Relaxed surfaces of Sc4TaN5 (Immm)

Miller indices refer to the conventional cell with roughly a = 3.2 Å, b = 4.5 Å, c = 15.9 Å. A slab's termination, or an adsorbate's site, needn't be the most stable one. Unless it was free, the lattice is the bulk crystal's, which may come from another functional.

A (010) slab (20 N, 16 Sc and 4 Ta atoms), relaxed in r2SCAN:
40
Lattice="3.1474 0 0 0 15.8214 0 0 0 21.5664" pbc="T T F"
N 1.574 1.475 7.431
N 1.574 4.72 7.435
N 1.574 11.102 7.435
N 1.574 14.346 7.431
Sc 0 3.138 7.487
Sc 0 6.304 7.474
N 1.574 7.911 7.52
Sc 0 9.517 7.474
Sc 0 12.683 7.487
Ta 0 0 7.709
N 0 3.163 9.645
N 0 6.358 9.603
N 0 9.463 9.603
N 0 12.659 9.645
N 0 0 9.707
Sc 1.574 1.609 9.727
Sc 1.574 4.752 9.656
Ta 1.574 7.911 9.69
Sc 1.574 11.069 9.656
Sc 1.574 14.212 9.727
Sc 0 6.302 11.84
Sc 0 9.52 11.84
Ta 0 0 11.876
Sc 0 3.158 11.911
N 1.574 4.748 11.921
N 1.574 7.911 11.86
N 1.574 11.073 11.921
Sc 0 12.663 11.911
N 1.574 1.553 11.963
N 1.574 14.269 11.963
Ta 1.574 7.911 13.857
N 0 0 14.047
Sc 1.574 1.606 14.092
N 0 3.191 14.132
Sc 1.574 4.772 14.08
N 0 6.436 14.136
N 0 9.386 14.136
Sc 1.574 11.049 14.08
N 0 12.63 14.132
Sc 1.574 14.215 14.092

A (010) slab with O added as an adsorbate (40 N, 1 O, 32 Sc and 8 Ta atoms), relaxed in r2SCAN with the first 40 atoms held:
81
Lattice="6.2947 0 0 0 15.8214 0 0 0 21.5664" pbc="T T F"
N 1.574 1.475 6.181
N 4.721 1.475 6.181
Sc 0 3.138 6.237
Sc 3.147 3.138 6.237
N 1.574 4.72 6.185
N 4.721 4.72 6.185
Sc 0 6.304 6.224
Sc 3.147 6.304 6.224
Sc 0 9.517 6.224
Sc 3.147 9.517 6.224
N 1.574 11.102 6.185
N 4.721 11.102 6.185
Sc 0 12.683 6.237
Sc 3.147 12.683 6.237
N 1.574 14.346 6.181
N 4.721 14.346 6.181
N 1.574 7.911 6.27
N 4.721 7.911 6.27
Ta 0 0 6.459
Ta 3.147 0 6.459
N 0 3.163 8.395
N 3.147 3.163 8.395
Sc 1.574 4.752 8.406
Sc 4.721 4.752 8.406
N 0 6.358 8.353
N 3.147 6.358 8.353
Ta 1.574 7.911 8.44
Ta 4.721 7.911 8.44
N 0 9.463 8.353
N 3.147 9.463 8.353
Sc 1.574 11.069 8.406
Sc 4.721 11.069 8.406
N 0 12.659 8.395
N 3.147 12.659 8.395
N 0 0 8.457
N 3.147 0 8.457
Sc 1.574 1.609 8.477
Sc 4.721 1.609 8.477
Sc 1.574 14.212 8.477
Sc 4.721 14.212 8.477
N 1.574 7.911 10.504
Ta 0 0 10.634
Ta 3.147 0 10.634
Sc 0.012 6.329 10.615
Sc 3.135 6.329 10.615
N 4.721 7.911 10.649
Sc 0.012 9.493 10.615
Sc 3.135 9.493 10.615
N 1.574 1.553 10.713
N 4.721 1.552 10.712
Sc 0.002 3.167 10.663
Sc 3.146 3.167 10.663
N 1.574 4.751 10.682
N 4.721 4.758 10.678
N 1.574 11.07 10.682
N 4.721 11.063 10.678
Sc 0.002 12.655 10.663
Sc 3.146 12.655 10.663
N 1.574 14.269 10.713
N 4.721 14.269 10.712
Ta 4.721 7.911 12.645
N 0 0 12.794
N 3.147 0 12.794
Sc 1.574 1.607 12.846
Sc 4.721 1.607 12.845
Sc 1.574 4.763 12.838
Sc 4.721 4.764 12.839
Sc 1.574 11.058 12.838
Sc 4.721 11.058 12.839
Sc 1.574 14.215 12.846
Sc 4.721 14.214 12.845
N 3.149 3.192 12.881
N 6.293 3.192 12.881
N 3.161 6.434 12.866
N 6.281 6.434 12.866
N 3.161 9.387 12.866
N 6.281 9.387 12.866
N 3.149 12.629 12.881
N 6.293 12.629 12.881
Ta 1.574 7.911 13.274
O 1.574 7.911 15.007

A (010) slab (40 N, 32 Sc and 8 Ta atoms), relaxed in r2SCAN with the first 40 atoms held:
80
Lattice="6.2947 0 0 0 15.8214 0 0 0 21.5664" pbc="T T F"
N 1.574 1.475 6.181
N 4.721 1.475 6.181
Sc 0 3.138 6.237
Sc 3.147 3.138 6.237
N 1.574 4.72 6.185
N 4.721 4.72 6.185
Sc 0 6.304 6.224
Sc 3.147 6.304 6.224
Sc 0 9.517 6.224
Sc 3.147 9.517 6.224
N 1.574 11.102 6.185
N 4.721 11.102 6.185
Sc 0 12.683 6.237
Sc 3.147 12.683 6.237
N 1.574 14.346 6.181
N 4.721 14.346 6.181
N 1.574 7.911 6.27
N 4.721 7.911 6.27
Ta 0 0 6.459
Ta 3.147 0 6.459
N 0 3.163 8.395
N 3.147 3.163 8.395
Sc 1.574 4.752 8.406
Sc 4.721 4.752 8.406
N 0 6.358 8.353
N 3.147 6.358 8.353
Ta 1.574 7.911 8.44
Ta 4.721 7.911 8.44
N 0 9.463 8.353
N 3.147 9.463 8.353
Sc 1.574 11.069 8.406
Sc 4.721 11.069 8.406
N 0 12.659 8.395
N 3.147 12.659 8.395
N 0 0 8.457
N 3.147 0 8.457
Sc 1.574 1.609 8.477
Sc 4.721 1.609 8.477
Sc 1.574 14.212 8.477
Sc 4.721 14.212 8.477
Ta 0 0 10.631
Ta 3.147 0 10.631
Sc 0 6.302 10.594
Sc 3.147 6.302 10.594
N 1.574 7.911 10.606
N 4.721 7.911 10.606
Sc 0 9.519 10.594
Sc 3.147 9.519 10.594
N 1.574 1.553 10.715
N 4.721 1.553 10.715
Sc 0 3.158 10.664
Sc 3.147 3.158 10.664
N 1.574 4.748 10.672
N 4.721 4.748 10.672
N 1.574 11.073 10.672
N 4.721 11.073 10.672
Sc 0 12.663 10.664
Sc 3.147 12.663 10.664
N 1.574 14.269 10.715
N 4.721 14.269 10.715
Ta 1.574 7.911 12.607
Ta 4.721 7.911 12.607
N 0 0 12.797
N 3.147 0 12.797
Sc 1.574 1.609 12.846
Sc 4.721 1.609 12.846
Sc 1.574 4.776 12.833
Sc 4.721 4.776 12.833
Sc 1.574 11.045 12.833
Sc 4.721 11.045 12.833
Sc 1.574 14.213 12.846
Sc 4.721 14.213 12.846
N 0 3.19 12.883
N 3.147 3.19 12.883
N 0 6.433 12.891
N 3.147 6.433 12.891
N 0 9.388 12.891
N 3.147 9.388 12.891
N 0 12.632 12.883
N 3.147 12.632 12.883
